Relaxed crystal structures

BaSi2S5 (Fd-3m), relaxed in r2SCAN:
{"group": "Fd-3m", "origin": 2, "cell": {"a": 14.824}, "sites": [["Ba", "16d", 0.5, 0.5, 0.5], ["Si", "32e", 0.2067, 0.2067, 0.2067], ["S", "32e", 0.2873, 0.2873, 0.2873], ["S", "48f", 0.2937, 0.125, 0.125]]}

RaSi2S5 (Fd-3m), relaxed in r2SCAN:
{"group": "Fd-3m", "origin": 2, "cell": {"a": 15.024}, "sites": [["Ra", "16d", 0.5, 0.5, 0.5], ["Si", "32e", 0.2058, 0.2058, 0.2058], ["S", "32e", 0.2853, 0.2853, 0.2853], ["S", "48f", 0.2916, 0.125, 0.125]]}

SrSi2S5 (I-42d), relaxed in r2SCAN:
{"group": "I-42d", "cell": {"a": 10.243, "c": 14.528}, "sites": [["Sr", "8d", 0.5353, 0.25, 0.125], ["Si", "16e", 0.1667, 0.0128, 0.0833], ["S", "16e", 0.3315, 0.0204, 0.1649], ["S", "16e", 0.1597, 0.1841, -0.0011], ["S", "8c", 0, 0, 0.1716]]}

CaSi2S5 (I-42d), relaxed in r2SCAN:
{"group": "I-42d", "cell": {"a": 10.102, "c": 14.287}, "sites": [["Ca", "8d", 0.5028, 0.25, 0.125], ["Si", "16e", 0.1679, 0.001, 0.084], ["S", "16e", 0.3349, 0.0016, 0.1675], ["S", "16e", 0.1737, 0.1756, -0.0001], ["S", "8c", 0, 0, 0.1746]]}

SrSi2S5 (R-3c), relaxed in r2SCAN:
{"group": "R-3c", "cell": {"a": 10.208, "c": 50.613}, "sites": [["Sr", "6b", 0, 0, 0], ["Sr", "18e", 0.4566, 0, 0.25], ["Si", "12c", 0, 0, 0.1466], ["Si", "36f", 0.094, 0.2229, 0.7019], ["S", "12c", 0, 0, 0.1058], ["S", "36f", 0.0837, 0.2239, 0.4513], ["S", "36f", 0.0967, 0.229, 0.2833], ["S", "36f", 0.0978, 0.2296, 0.6597]]}

BaSi2S5 (I-42d), relaxed in r2SCAN:
{"group": "I-42d", "cell": {"a": 10.45, "c": 14.832}, "sites": [["Ba", "8d", 0.543, 0.25, 0.125], ["Si", "16e", 0.1639, 0.0155, 0.0821], ["S", "16e", 0.3258, 0.0258, 0.1618], ["S", "16e", 0.1528, 0.1837, -0.0006], ["S", "8c", 0, 0, 0.1685]]}

RaSi2S5 (I-42d), relaxed in r2SCAN:
{"group": "I-42d", "cell": {"a": 10.593, "c": 15.026}, "sites": [["Ra", "8d", 0.5439, 0.25, 0.125], ["Si", "16e", 0.1618, 0.0163, 0.0813], ["S", "16e", 0.3219, 0.0277, 0.1596], ["S", "16e", 0.1493, 0.1823, -0.0003], ["S", "8c", 0, 0, 0.1666]]}

BaSi2Se5 (I-42d), relaxed in r2SCAN:
{"group": "I-42d", "cell": {"a": 10.966, "c": 15.575}, "sites": [["Ba", "8d", 0.5437, 0.25, 0.125], ["Si", "16e", 0.1645, 0.0151, 0.0822], ["Se", "16e", 0.3301, 0.026, 0.1638], ["Se", "16e", 0.1554, 0.1886, 0.0004], ["Se", "8c", 0, 0, 0.1719]]}

BaSi2S5 (R-3c), relaxed in r2SCAN:
{"group": "R-3c", "cell": {"a": 10.424, "c": 51.65}, "sites": [["Ba", "6b", 0, 0, 0], ["Ba", "18e", 0.4535, 0, 0.25], ["Si", "12c", 0, 0, 0.1471], ["Si", "36f", 0.0921, 0.2193, 0.7015], ["S", "12c", 0, 0, 0.1071], ["S", "36f", 0.0864, 0.2322, 0.4518], ["S", "36f", 0.0943, 0.2243, 0.284], ["S", "36f", 0.0951, 0.2252, 0.6601]]}

BaSi2S5 (I-42m), relaxed in r2SCAN:
{"group": "I-42m", "cell": {"a": 8.75, "c": 13.324}, "sites": [["Ba", "4d", 0, 0.5, 0.25], ["Si", "8i", 0.1427, 0.1427, 0.0875], ["S", "8i", 0.2726, 0.2726, 0.1828], ["S", "8f", 0.2936, 0, 0], ["S", "4e", 0, 0, 0.177]]}
